Relaxed structures from a DFT study of an adlayer of atomic H on Si-terminated NiSi2(111)

They can include metastable forms and reference structures, such as a clean host or a free molecule. Learned potentials proposed many of the starting structures, and made any amorphous part.

A slab (H12Ni36Si72), relaxed in rev-vdW-DF2 with the first 54 atoms held:
120
Lattice="11.5344 0 0 -5.7672 9.9891 0 0 0 25" pbc="T T F"
Si 0 2.22 6
Si 3.845 2.22 6
Si 7.69 2.22 6
Si -1.922 5.55 6
Si 1.922 5.55 6
Si 5.767 5.55 6
Si -3.845 8.879 6
Si 0 8.879 6
Si 3.845 8.879 6
Ni 1.922 1.11 6.785
Ni 5.767 1.11 6.785
Ni 9.612 1.11 6.785
Ni 0 4.44 6.785
Ni 3.845 4.44 6.785
Ni 7.69 4.44 6.785
Ni -1.922 7.769 6.785
Ni 1.922 7.769 6.785
Ni 5.767 7.769 6.785
Si 0 0 7.57
Si 3.845 0 7.57
Si 7.69 0 7.57
Si -1.922 3.33 7.57
Si 1.922 3.33 7.57
Si 5.767 3.33 7.57
Si -3.845 6.659 7.57
Si 0 6.659 7.57
Si 3.845 6.659 7.57
Si 1.922 1.11 9.139
Si 5.767 1.11 9.139
Si 9.612 1.11 9.139
Si 0 4.44 9.139
Si 3.845 4.44 9.139
Si 7.69 4.44 9.139
Si -1.922 7.769 9.139
Si 1.922 7.769 9.139
Si 5.767 7.769 9.139
Ni 0 0 9.924
Ni 3.845 0 9.924
Ni 7.69 0 9.924
Ni -1.922 3.33 9.924
Ni 1.922 3.33 9.924
Ni 5.767 3.33 9.924
Ni -3.845 6.659 9.924
Ni 0 6.659 9.924
Ni 3.845 6.659 9.924
Si 0 2.22 10.709
Si 3.845 2.22 10.709
Si 7.69 2.22 10.709
Si -1.922 5.55 10.709
Si 1.922 5.55 10.709
Si 5.767 5.55 10.709
Si -3.845 8.879 10.709
Si 0 8.879 10.709
Si 3.845 8.879 10.709
Si -1.888 3.309 12.281
Si 1.955 3.311 12.282
Si 5.819 3.3 12.295
Si -3.793 6.63 12.295
Si 0.035 6.639 12.281
Si 3.878 6.641 12.282
Si -5.735 9.97 12.282
Si -1.871 9.959 12.295
Si 1.957 9.969 12.281
Ni 0.027 2.204 13.025
Ni 3.879 2.2 13.031
Ni 1.95 5.534 13.025
Ni 5.802 5.53 13.031
Ni -3.811 8.859 13.031
Ni 3.872 8.864 13.026
Ni 7.759 2.18 13.081
Ni -1.853 5.51 13.08
Ni 0.069 8.839 13.08
Si 1.956 1.091 13.792
Si 5.81 1.085 13.775
Si 3.878 4.42 13.791
Si 7.732 4.415 13.775
Si -1.88 7.745 13.775
Si 5.801 7.75 13.792
Si 9.678 1.072 13.867
Si 0.066 4.402 13.867
Si 1.988 7.731 13.867
Si 0.071 2.179 15.408
Si 1.994 5.508 15.407
Si 3.915 8.838 15.408
Si 3.91 2.182 15.462
Si 7.763 2.178 15.515
Si -1.849 5.507 15.514
Si 5.832 5.512 15.462
Si -3.78 8.842 15.463
Si 0.073 8.837 15.514
Ni 1.951 1.094 16.049
Ni 5.824 1.077 16.015
Ni 3.874 4.423 16.047
Ni 7.747 4.407 16.015
Ni -1.865 7.736 16.015
Ni 5.796 7.753 16.049
Ni 9.723 1.046 16.174
Ni 0.112 4.376 16.173
Ni 2.033 7.704 16.173
Si -1.902 3.319 16.89
Si 5.811 3.304 16.879
Si -3.801 6.634 16.879
Si 0.019 6.648 16.89
Si -1.879 9.964 16.879
Si 1.942 9.977 16.889
Si 2.083 3.238 17.019
Si 4.004 6.566 17.019
Si -5.607 9.897 17.021
H 10.235 0.752 17.616
H 0.624 4.085 17.616
H 2.541 7.406 17.616
H -1.908 3.322 18.391
H 5.826 3.296 18.383
H -3.785 6.626 18.383
H 0.013 6.652 18.391
H -1.863 9.954 18.383
H 1.936 9.98 18.391
H 2.357 3.082 18.494
H 4.277 6.407 18.494
H -5.333 9.739 18.495

A slab (H15Ni36Si72), relaxed in rev-vdW-DF2 with the first 54 atoms held:
123
Lattice="11.5344 0 0 -5.7672 9.9891 0 0 0 25" pbc="T T F"
Si 0 2.22 6
Si 3.845 2.22 6
Si 7.69 2.22 6
Si -1.922 5.55 6
Si 1.922 5.55 6
Si 5.767 5.55 6
Si -3.845 8.879 6
Si 0 8.879 6
Si 3.845 8.879 6
Ni 1.922 1.11 6.785
Ni 5.767 1.11 6.785
Ni 9.612 1.11 6.785
Ni 0 4.44 6.785
Ni 3.845 4.44 6.785
Ni 7.69 4.44 6.785
Ni -1.922 7.769 6.785
Ni 1.922 7.769 6.785
Ni 5.767 7.769 6.785
Si 0 0 7.57
Si 3.845 0 7.57
Si 7.69 0 7.57
Si -1.922 3.33 7.57
Si 1.922 3.33 7.57
Si 5.767 3.33 7.57
Si -3.845 6.659 7.57
Si 0 6.659 7.57
Si 3.845 6.659 7.57
Si 1.922 1.11 9.139
Si 5.767 1.11 9.139
Si 9.612 1.11 9.139
Si 0 4.44 9.139
Si 3.845 4.44 9.139
Si 7.69 4.44 9.139
Si -1.922 7.769 9.139
Si 1.922 7.769 9.139
Si 5.767 7.769 9.139
Ni 0 0 9.924
Ni 3.845 0 9.924
Ni 7.69 0 9.924
Ni -1.922 3.33 9.924
Ni 1.922 3.33 9.924
Ni 5.767 3.33 9.924
Ni -3.845 6.659 9.924
Ni 0 6.659 9.924
Ni 3.845 6.659 9.924
Si 0 2.22 10.709
Si 3.845 2.22 10.709
Si 7.69 2.22 10.709
Si -1.922 5.55 10.709
Si 1.922 5.55 10.709
Si 5.767 5.55 10.709
Si -3.845 8.879 10.709
Si 0 8.879 10.709
Si 3.845 8.879 10.709
Si 0.034 0.006 12.282
Si 3.879 0.001 12.288
Si 7.72 0.008 12.291
Si -1.891 3.31 12.278
Si 1.98 3.295 12.288
Si 5.782 3.325 12.312
Si -3.82 6.639 12.273
Si 0.034 6.638 12.275
Si 3.875 6.636 12.277
Ni -1.894 5.525 13.02
Ni 1.951 5.516 13.024
Ni -3.816 8.858 13.008
Ni 0.035 8.862 13.024
Ni 3.879 8.855 13.022
Ni 0.045 2.235 13.084
Ni 7.719 2.234 13.086
Ni 5.797 5.566 13.101
Ni 3.881 2.187 13.188
Si 9.65 1.089 13.779
Si -1.89 7.748 13.767
Si 1.956 7.741 13.783
Si 1.934 1.067 13.871
Si 5.828 1.076 13.87
Si 0.033 4.449 13.856
Si 3.872 4.442 13.87
Si 7.724 4.449 13.864
Si 5.804 7.785 13.869
Si -1.869 5.53 15.38
Si 1.956 5.535 15.385
Si -3.779 8.818 15.362
Si 0.065 8.812 15.397
Si 3.878 8.848 15.396
Si 0.028 2.223 15.46
Si 7.757 2.206 15.479
Si 5.808 5.574 15.483
Si 3.884 2.147 15.592
Ni 9.664 1.056 16.038
Ni -1.858 7.702 16.028
Ni 1.968 7.709 16.056
Ni 1.885 0.994 16.183
Ni 5.88 1.014 16.178
Ni 0.038 4.473 16.178
Ni 3.876 4.456 16.175
Ni 7.752 4.46 16.179
Ni 5.825 7.778 16.206
Si -1.87 3.251 16.891
Si 1.951 3.274 16.868
Si 5.821 3.287 16.87
Si -1.864 9.88 16.894
Si -3.727 6.689 16.998
Si 0.047 6.748 17.023
Si 3.843 6.695 17.011
Si 2.055 9.876 16.992
Si 11.437 0.056 17.177
H 1.481 0.594 17.647
H 6.307 0.702 17.632
H 3.795 4.992 17.631
H 7.83 4.965 17.636
H 0.022 5.074 17.62
H 5.923 8.436 17.636
H 1.948 3.211 18.366
H 9.677 3.178 18.391
H 5.808 3.269 18.368
H -1.887 9.931 18.396
H -3.762 6.977 18.477
H 3.931 6.992 18.486
H 0.042 7.099 18.491
H 2.353 9.767 18.466
H 11.072 0.285 18.626

A slab (H15Ni36Si72), relaxed in rev-vdW-DF2 with the first 54 atoms held:
123
Lattice="11.5344 0 0 -5.7672 9.9891 0 0 0 25" pbc="T T F"
Si 0 2.22 6
Si 3.845 2.22 6
Si 7.69 2.22 6
Si -1.922 5.55 6
Si 1.922 5.55 6
Si 5.767 5.55 6
Si -3.845 8.879 6
Si 0 8.879 6
Si 3.845 8.879 6
Ni 1.922 1.11 6.785
Ni 5.767 1.11 6.785
Ni 9.612 1.11 6.785
Ni 0 4.44 6.785
Ni 3.845 4.44 6.785
Ni 7.69 4.44 6.785
Ni -1.922 7.769 6.785
Ni 1.922 7.769 6.785
Ni 5.767 7.769 6.785
Si 0 0 7.57
Si 3.845 0 7.57
Si 7.69 0 7.57
Si -1.922 3.33 7.57
Si 1.922 3.33 7.57
Si 5.767 3.33 7.57
Si -3.845 6.659 7.57
Si 0 6.659 7.57
Si 3.845 6.659 7.57
Si 1.922 1.11 9.139
Si 5.767 1.11 9.139
Si 9.612 1.11 9.139
Si 0 4.44 9.139
Si 3.845 4.44 9.139
Si 7.69 4.44 9.139
Si -1.922 7.769 9.139
Si 1.922 7.769 9.139
Si 5.767 7.769 9.139
Ni 0 0 9.924
Ni 3.845 0 9.924
Ni 7.69 0 9.924
Ni -1.922 3.33 9.924
Ni 1.922 3.33 9.924
Ni 5.767 3.33 9.924
Ni -3.845 6.659 9.924
Ni 0 6.659 9.924
Ni 3.845 6.659 9.924
Si 0 2.22 10.709
Si 3.845 2.22 10.709
Si 7.69 2.22 10.709
Si -1.922 5.55 10.709
Si 1.922 5.55 10.709
Si 5.767 5.55 10.709
Si -3.845 8.879 10.709
Si 0 8.879 10.709
Si 3.845 8.879 10.709
Si -1.871 3.292 12.289
Si 1.939 3.294 12.289
Si 5.795 3.306 12.269
Si -3.815 6.634 12.273
Si 0.026 6.608 12.306
Si 3.872 6.643 12.271
Si -5.735 9.984 12.286
Si -1.916 9.96 12.29
Si 1.961 9.972 12.281
Ni 3.874 2.202 13.03
Ni 7.725 2.207 13.03
Ni 5.792 5.531 13.008
Ni 0.032 8.861 13.018
Ni 3.889 8.862 13.033
Ni -1.922 5.496 13.088
Ni 1.984 5.504 13.075
Ni -3.847 8.839 13.078
Ni 0.038 2.189 13.177
Si 5.801 1.094 13.797
Si -1.893 7.742 13.772
Si 1.961 7.748 13.781
Si 1.981 1.069 13.866
Si 9.62 1.076 13.865
Si 0.034 4.431 13.867
Si 3.908 4.401 13.863
Si 7.685 4.402 13.865
Si 5.777 7.728 13.864
Si 5.809 5.524 15.346
Si 3.918 2.182 15.395
Si 7.705 2.177 15.397
Si 0.043 8.846 15.405
Si 3.865 8.836 15.405
Si -1.921 5.515 15.481
Si 2.008 5.52 15.458
Si -3.815 8.815 15.469
Si 0.045 2.179 15.575
Ni -1.875 7.737 16.029
Ni 1.974 7.744 16.049
Ni 5.812 1.088 16.075
Ni 2.044 1.041 16.169
Ni 9.587 1.039 16.169
Ni 3.974 4.399 16.193
Ni 7.652 4.382 16.188
Ni 0.049 4.476 16.171
Ni 5.765 7.699 16.185
Si -1.89 3.3 16.867
Si 1.987 3.303 16.869
Si -3.76 6.654 16.899
Si -5.72 9.95 16.87
Si 3.793 6.632 17.011
Si 0.049 6.728 16.978
Si -1.766 9.886 17.019
Si 1.842 9.88 17.044
Si 5.807 3.12 17.214
H 9.047 0.742 17.611
H 2.567 0.806 17.615
H 4.551 4.218 17.647
H 7.067 4.197 17.647
H 0.067 4.983 17.624
H 5.328 7.359 17.635
H -1.887 3.3 18.367
H 1.989 3.309 18.369
H -3.687 6.677 18.4
H -5.706 9.987 18.369
H 3.478 6.5 18.479
H 0.029 7.005 18.458
H -1.526 9.692 18.496
H 1.56 9.716 18.517
H 5.791 2.708 18.671

A slab (H15Ni36Si72), relaxed in rev-vdW-DF2 with the first 54 atoms held:
123
Lattice="11.5344 0 0 -5.7672 9.9891 0 0 0 25" pbc="T T F"
Si 0 2.22 6
Si 3.845 2.22 6
Si 7.69 2.22 6
Si -1.922 5.55 6
Si 1.922 5.55 6
Si 5.767 5.55 6
Si -3.845 8.879 6
Si 0 8.879 6
Si 3.845 8.879 6
Ni 1.922 1.11 6.785
Ni 5.767 1.11 6.785
Ni 9.612 1.11 6.785
Ni 0 4.44 6.785
Ni 3.845 4.44 6.785
Ni 7.69 4.44 6.785
Ni -1.922 7.769 6.785
Ni 1.922 7.769 6.785
Ni 5.767 7.769 6.785
Si 0 0 7.57
Si 3.845 0 7.57
Si 7.69 0 7.57
Si -1.922 3.33 7.57
Si 1.922 3.33 7.57
Si 5.767 3.33 7.57
Si -3.845 6.659 7.57
Si 0 6.659 7.57
Si 3.845 6.659 7.57
Si 1.922 1.11 9.139
Si 5.767 1.11 9.139
Si 9.612 1.11 9.139
Si 0 4.44 9.139
Si 3.845 4.44 9.139
Si 7.69 4.44 9.139
Si -1.922 7.769 9.139
Si 1.922 7.769 9.139
Si 5.767 7.769 9.139
Ni 0 0 9.924
Ni 3.845 0 9.924
Ni 7.69 0 9.924
Ni -1.922 3.33 9.924
Ni 1.922 3.33 9.924
Ni 5.767 3.33 9.924
Ni -3.845 6.659 9.924
Ni 0 6.659 9.924
Ni 3.845 6.659 9.924
Si 0 2.22 10.709
Si 3.845 2.22 10.709
Si 7.69 2.22 10.709
Si -1.922 5.55 10.709
Si 1.922 5.55 10.709
Si 5.767 5.55 10.709
Si -3.845 8.879 10.709
Si 0 8.879 10.709
Si 3.845 8.879 10.709
Si -1.887 3.306 12.28
Si 1.951 3.304 12.281
Si 5.796 3.311 12.276
Si -3.806 6.66 12.29
Si 0.035 6.667 12.282
Si 3.878 6.66 12.287
Si -5.733 9.941 12.314
Si -1.908 9.961 12.285
Si 1.963 9.967 12.273
Ni 0.032 2.187 13.036
Ni 3.878 2.193 13.027
Ni 7.718 2.193 13.024
Ni -1.881 5.535 13.027
Ni 1.955 5.532 13.024
Ni 5.805 5.533 13.021
Ni 0.037 8.899 13.061
Ni -3.796 8.849 13.188
Ni 3.855 8.86 13.152
Si 0.038 4.416 13.793
Si 3.881 4.419 13.781
Si 7.728 4.418 13.772
Si 1.958 1.11 13.866
Si 5.8 1.121 13.859
Si 9.642 1.112 13.859
Si -1.846 7.737 13.872
Si 1.926 7.735 13.871
Si 5.791 7.731 13.874
Si 0.048 2.205 15.409
Si 3.891 2.221 15.393
Si 7.734 2.219 15.384
Si -1.857 5.49 15.398
Si 1.971 5.496 15.396
Si 5.826 5.483 15.39
Si 0.055 8.905 15.415
Si 3.852 8.838 15.543
Si -3.771 8.817 15.593
Ni 7.751 4.381 16.037
Ni 0.059 4.384 16.069
Ni 3.91 4.393 16.051
Ni 1.979 1.138 16.173
Ni 9.651 1.138 16.168
Ni 5.819 1.153 16.177
Ni -1.759 7.68 16.183
Ni 1.9 7.69 16.19
Ni 5.782 7.673 16.182
Si -3.764 6.56 16.89
Si -5.718 9.949 16.865
Si -1.861 9.959 16.881
Si 1.967 9.962 16.885
Si -1.877 3.406 17.017
Si 1.992 3.41 17.025
Si 5.831 3.418 17.01
Si 3.866 6.539 16.98
Si 0.053 6.422 17.202
H 1.991 1.742 17.621
H 5.816 1.729 17.624
H 9.626 1.734 17.615
H 5.434 7.339 17.641
H 1.3 7.498 17.639
H -1.233 7.484 17.651
H -3.71 6.616 18.391
H -5.719 9.938 18.363
H -1.884 9.917 18.38
H 1.992 9.918 18.384
H -1.854 3.755 18.485
H 1.982 3.768 18.492
H 5.836 3.762 18.479
H 3.586 6.491 18.458
H 0.053 6.018 18.659

A slab (H18Ni36Si72), relaxed in rev-vdW-DF2 with the first 54 atoms held:
126
Lattice="11.5344 0 0 -5.7672 9.9891 0 0 0 25" pbc="T T F"
Si 0 2.22 6
Si 3.845 2.22 6
Si 7.69 2.22 6
Si -1.922 5.55 6
Si 1.922 5.55 6
Si 5.767 5.55 6
Si -3.845 8.879 6
Si 0 8.879 6
Si 3.845 8.879 6
Ni 1.922 1.11 6.785
Ni 5.767 1.11 6.785
Ni 9.612 1.11 6.785
Ni 0 4.44 6.785
Ni 3.845 4.44 6.785
Ni 7.69 4.44 6.785
Ni -1.922 7.769 6.785
Ni 1.922 7.769 6.785
Ni 5.767 7.769 6.785
Si 0 0 7.57
Si 3.845 0 7.57
Si 7.69 0 7.57
Si -1.922 3.33 7.57
Si 1.922 3.33 7.57
Si 5.767 3.33 7.57
Si -3.845 6.659 7.57
Si 0 6.659 7.57
Si 3.845 6.659 7.57
Si 1.922 1.11 9.139
Si 5.767 1.11 9.139
Si 9.612 1.11 9.139
Si 0 4.44 9.139
Si 3.845 4.44 9.139
Si 7.69 4.44 9.139
Si -1.922 7.769 9.139
Si 1.922 7.769 9.139
Si 5.767 7.769 9.139
Ni 0 0 9.924
Ni 3.845 0 9.924
Ni 7.69 0 9.924
Ni -1.922 3.33 9.924
Ni 1.922 3.33 9.924
Ni 5.767 3.33 9.924
Ni -3.845 6.659 9.924
Ni 0 6.659 9.924
Ni 3.845 6.659 9.924
Si 0 2.22 10.709
Si 3.845 2.22 10.709
Si 7.69 2.22 10.709
Si -1.922 5.55 10.709
Si 1.922 5.55 10.709
Si 5.767 5.55 10.709
Si -3.845 8.879 10.709
Si 0 8.879 10.709
Si 3.845 8.879 10.709
Si 0.016 0.002 12.305
Si 3.878 0.007 12.288
Si -1.872 3.321 12.281
Si 1.954 3.3 12.303
Si 5.8 3.318 12.26
Si 0.013 6.638 12.283
Si 3.869 6.642 12.266
Si -3.823 6.659 12.268
Si 1.967 9.951 12.28
Ni 7.726 2.199 12.981
Ni 1.953 5.525 13.015
Ni 5.791 5.536 13.013
Ni -3.814 8.879 13.008
Ni 3.91 2.228 13.135
Ni -1.923 5.541 13.065
Ni 0.026 8.865 13.059
Ni 0.031 2.222 13.184
Ni 3.882 8.828 13.151
Si 7.702 4.412 13.829
Si 1.98 1.083 13.865
Si 5.837 1.089 13.864
Si 9.619 1.089 13.852
Si 0.004 4.48 13.884
Si 3.897 4.463 13.877
Si 1.926 7.729 13.875
Si 5.848 7.727 13.86
Si -1.906 7.758 13.868
Si 7.74 2.176 15.288
Si 1.964 5.531 15.345
Si 5.863 5.55 15.37
Si -3.794 8.86 15.353
Si 0.02 8.856 15.429
Si 3.949 2.237 15.516
Si -2.005 5.586 15.482
Si 3.898 8.813 15.523
Si 0.04 2.238 15.579
Ni 7.664 4.287 16.099
Ni 2.031 1.073 16.165
Ni 5.894 1.099 16.184
Ni 9.583 1.079 16.163
Ni 3.905 4.508 16.186
Ni 0.038 4.553 16.179
Ni 1.906 7.706 16.195
Ni 5.884 7.728 16.164
Ni -1.917 7.808 16.183
Si 1.972 3.335 16.866
Si -1.896 3.367 16.858
Si -5.727 9.983 16.852
Si 5.784 3.343 16.999
Si 3.919 6.72 16.994
Si -1.805 9.972 17.03
Si 1.996 9.911 17.11
Si -0.132 6.743 17.233
H 2.419 0.691 17.622
H 6.519 1.015 17.619
H 9.029 1.038 17.626
H 7.276 4.33 17.59
H 3.88 5.028 17.642
H 6.572 7.14 17.578
H 1.467 7.163 17.616
H 0.126 5.11 17.656
Si -3.409 7.423 17.88
H 11.5 0.002 18.35
H 1.944 3.287 18.364
H -1.813 3.377 18.354
H 5.525 3.175 18.468
H 3.953 7.08 18.455
H 2.014 9.45 18.545
H -1.456 9.984 18.495
H -3.154 6.212 18.732
H -0.41 6.979 18.705
H -3.596 8.565 18.845

A slab (H18Ni36Si72), relaxed in rev-vdW-DF2 with the first 54 atoms held:
126
Lattice="11.5344 0 0 -5.7672 9.9891 0 0 0 25" pbc="T T F"
Si 0 2.22 6
Si 3.845 2.22 6
Si 7.69 2.22 6
Si -1.922 5.55 6
Si 1.922 5.55 6
Si 5.767 5.55 6
Si -3.845 8.879 6
Si 0 8.879 6
Si 3.845 8.879 6
Ni 1.922 1.11 6.785
Ni 5.767 1.11 6.785
Ni 9.612 1.11 6.785
Ni 0 4.44 6.785
Ni 3.845 4.44 6.785
Ni 7.69 4.44 6.785
Ni -1.922 7.769 6.785
Ni 1.922 7.769 6.785
Ni 5.767 7.769 6.785
Si 0 0 7.57
Si 3.845 0 7.57
Si 7.69 0 7.57
Si -1.922 3.33 7.57
Si 1.922 3.33 7.57
Si 5.767 3.33 7.57
Si -3.845 6.659 7.57
Si 0 6.659 7.57
Si 3.845 6.659 7.57
Si 1.922 1.11 9.139
Si 5.767 1.11 9.139
Si 9.612 1.11 9.139
Si 0 4.44 9.139
Si 3.845 4.44 9.139
Si 7.69 4.44 9.139
Si -1.922 7.769 9.139
Si 1.922 7.769 9.139
Si 5.767 7.769 9.139
Ni 0 0 9.924
Ni 3.845 0 9.924
Ni 7.69 0 9.924
Ni -1.922 3.33 9.924
Ni 1.922 3.33 9.924
Ni 5.767 3.33 9.924
Ni -3.845 6.659 9.924
Ni 0 6.659 9.924
Ni 3.845 6.659 9.924
Si 0 2.22 10.709
Si 3.845 2.22 10.709
Si 7.69 2.22 10.709
Si -1.922 5.55 10.709
Si 1.922 5.55 10.709
Si 5.767 5.55 10.709
Si -3.845 8.879 10.709
Si 0 8.879 10.709
Si 3.845 8.879 10.709
Si 0.017 0.002 12.305
Si 3.878 0.008 12.288
Si -1.872 3.32 12.281
Si 1.954 3.3 12.303
Si 5.8 3.318 12.26
Si 0.014 6.638 12.283
Si 3.869 6.642 12.266
Si -3.823 6.659 12.268
Si 1.967 9.951 12.28
Ni 7.726 2.199 12.982
Ni 1.953 5.525 13.015
Ni 5.79 5.536 13.012
Ni -3.814 8.88 13.008
Ni 3.91 2.227 13.136
Ni -1.923 5.541 13.064
Ni 0.027 8.865 13.06
Ni 0.031 2.222 13.184
Ni 3.882 8.828 13.151
Si 7.702 4.412 13.828
Si 1.981 1.083 13.866
Si 5.837 1.088 13.865
Si 9.619 1.089 13.852
Si 0.003 4.481 13.884
Si 3.897 4.463 13.877
Si 1.927 7.728 13.876
Si 5.849 7.727 13.86
Si -1.906 7.758 13.867
Si 7.74 2.176 15.289
Si 1.964 5.53 15.346
Si 5.862 5.55 15.369
Si -3.793 8.86 15.353
Si 0.021 8.855 15.43
Si 3.95 2.236 15.517
Si -2.006 5.586 15.481
Si 3.899 8.812 15.523
Si 0.041 2.238 15.58
Ni 7.663 4.288 16.097
Ni 2.031 1.073 16.166
Ni 5.895 1.097 16.184
Ni 9.584 1.079 16.163
Ni 3.905 4.507 16.186
Ni 0.037 4.553 16.179
Ni 1.909 7.705 16.195
Ni 5.885 7.727 16.163
Ni -1.916 7.807 16.182
Si 1.971 3.335 16.866
Si -1.898 3.367 16.858
Si -5.726 9.982 16.853
Si 5.785 3.343 16.998
Si 3.92 6.719 16.994
Si -1.805 9.971 17.029
Si 1.997 9.91 17.11
Si -0.13 6.744 17.232
H 2.418 0.69 17.623
H 6.52 1.013 17.62
H 9.029 1.037 17.627
H 7.277 4.343 17.587
H 3.88 5.028 17.642
H 6.579 7.133 17.574
H 1.469 7.16 17.616
H 0.123 5.112 17.656
Si -3.404 7.42 17.879
H 11.5 0 18.351
H 1.942 3.288 18.364
H -1.816 3.379 18.354
H 5.53 3.175 18.467
H 3.959 7.081 18.455
H 2.016 9.448 18.545
H -1.456 9.982 18.495
H -3.142 6.208 18.728
H -0.411 6.984 18.703
H -3.592 8.56 18.845

A slab (H21Ni36Si72), relaxed in rev-vdW-DF2 with the first 54 atoms held:
129
Lattice="11.5344 0 0 -5.7672 9.9891 0 0 0 25" pbc="T T F"
Si 0 2.22 6
Si 3.845 2.22 6
Si 7.69 2.22 6
Si -1.922 5.55 6
Si 1.922 5.55 6
Si 5.767 5.55 6
Si -3.845 8.879 6
Si 0 8.879 6
Si 3.845 8.879 6
Ni 1.922 1.11 6.785
Ni 5.767 1.11 6.785
Ni 9.612 1.11 6.785
Ni 0 4.44 6.785
Ni 3.845 4.44 6.785
Ni 7.69 4.44 6.785
Ni -1.922 7.769 6.785
Ni 1.922 7.769 6.785
Ni 5.767 7.769 6.785
Si 0 0 7.57
Si 3.845 0 7.57
Si 7.69 0 7.57
Si -1.922 3.33 7.57
Si 1.922 3.33 7.57
Si 5.767 3.33 7.57
Si -3.845 6.659 7.57
Si 0 6.659 7.57
Si 3.845 6.659 7.57
Si 1.922 1.11 9.139
Si 5.767 1.11 9.139
Si 9.612 1.11 9.139
Si 0 4.44 9.139
Si 3.845 4.44 9.139
Si 7.69 4.44 9.139
Si -1.922 7.769 9.139
Si 1.922 7.769 9.139
Si 5.767 7.769 9.139
Ni 0 0 9.924
Ni 3.845 0 9.924
Ni 7.69 0 9.924
Ni -1.922 3.33 9.924
Ni 1.922 3.33 9.924
Ni 5.767 3.33 9.924
Ni -3.845 6.659 9.924
Ni 0 6.659 9.924
Ni 3.845 6.659 9.924
Si 0 2.22 10.709
Si 3.845 2.22 10.709
Si 7.69 2.22 10.709
Si -1.922 5.55 10.709
Si 1.922 5.55 10.709
Si 5.767 5.55 10.709
Si -3.845 8.879 10.709
Si 0 8.879 10.709
Si 3.845 8.879 10.709
Si -1.902 3.302 12.265
Si 1.959 3.321 12.288
Si 5.784 3.322 12.275
Si 0.02 6.632 12.265
Si -3.828 6.652 12.275
Si 3.882 6.651 12.288
Si -5.73 9.981 12.288
Si -1.905 9.981 12.275
Si 1.942 9.962 12.265
Ni 7.689 2.192 13.011
Ni -1.923 5.522 13.011
Ni -0.001 8.851 13.011
Ni 0.029 2.22 13.06
Ni 3.895 2.2 13.099
Ni 5.818 5.529 13.099
Ni 1.951 5.55 13.06
Ni -3.795 8.859 13.099
Ni 3.873 8.88 13.06
Si 1.935 1.112 13.841
Si 3.858 4.441 13.841
Si 5.78 7.771 13.841
Si 5.818 1.042 13.881
Si 9.626 1.121 13.859
Si 7.741 4.372 13.881
Si 0.014 4.451 13.859
Si -1.871 7.701 13.881
Si 1.937 7.78 13.859
Si 7.69 2.14 15.365
Si -1.922 5.47 15.365
Si 0 8.799 15.365
Si 3.917 2.2 15.457
Si -0.016 2.279 15.46
Si 5.839 5.529 15.457
Si 1.906 5.608 15.46
Si -3.773 8.859 15.457
Si 3.829 8.938 15.46
Ni 1.972 1.123 16.126
Ni 9.634 1.175 16.146
Ni 0.022 4.505 16.146
Ni 3.894 4.453 16.126
Ni 1.945 7.834 16.146
Ni 5.817 7.782 16.126
Ni 5.768 1.03 16.175
Ni 7.691 4.359 16.175
Ni -1.921 7.689 16.175
Si 0.015 0.037 16.837
Si 1.938 3.367 16.837
Si 3.86 6.697 16.837
Si 5.75 3.284 16.901
Si 7.673 6.614 16.901
Si -1.939 9.944 16.901
H 6.685 0.76 17.524
H 8.607 4.09 17.524
H -1.005 7.42 17.524
H 9.304 0.836 17.595
H 2.099 1.071 17.624
H -0.308 4.166 17.595
H 4.023 4.401 17.624
H 1.614 7.495 17.595
H 5.944 7.73 17.624
Si 8.995 2.564 17.859
Si -0.617 5.894 17.859
Si 1.305 9.224 17.859
H -0.023 0.07 18.332
H 1.9 3.4 18.332
H 3.822 6.729 18.332
H 5.791 3.212 18.399
H 7.713 6.542 18.399
H -1.9 9.872 18.399
H 7.814 2.211 18.706
H -1.798 5.541 18.706
H 0.124 8.871 18.706
H -1.419 2.861 18.814
H 0.503 6.191 18.814
H 2.425 9.521 18.814
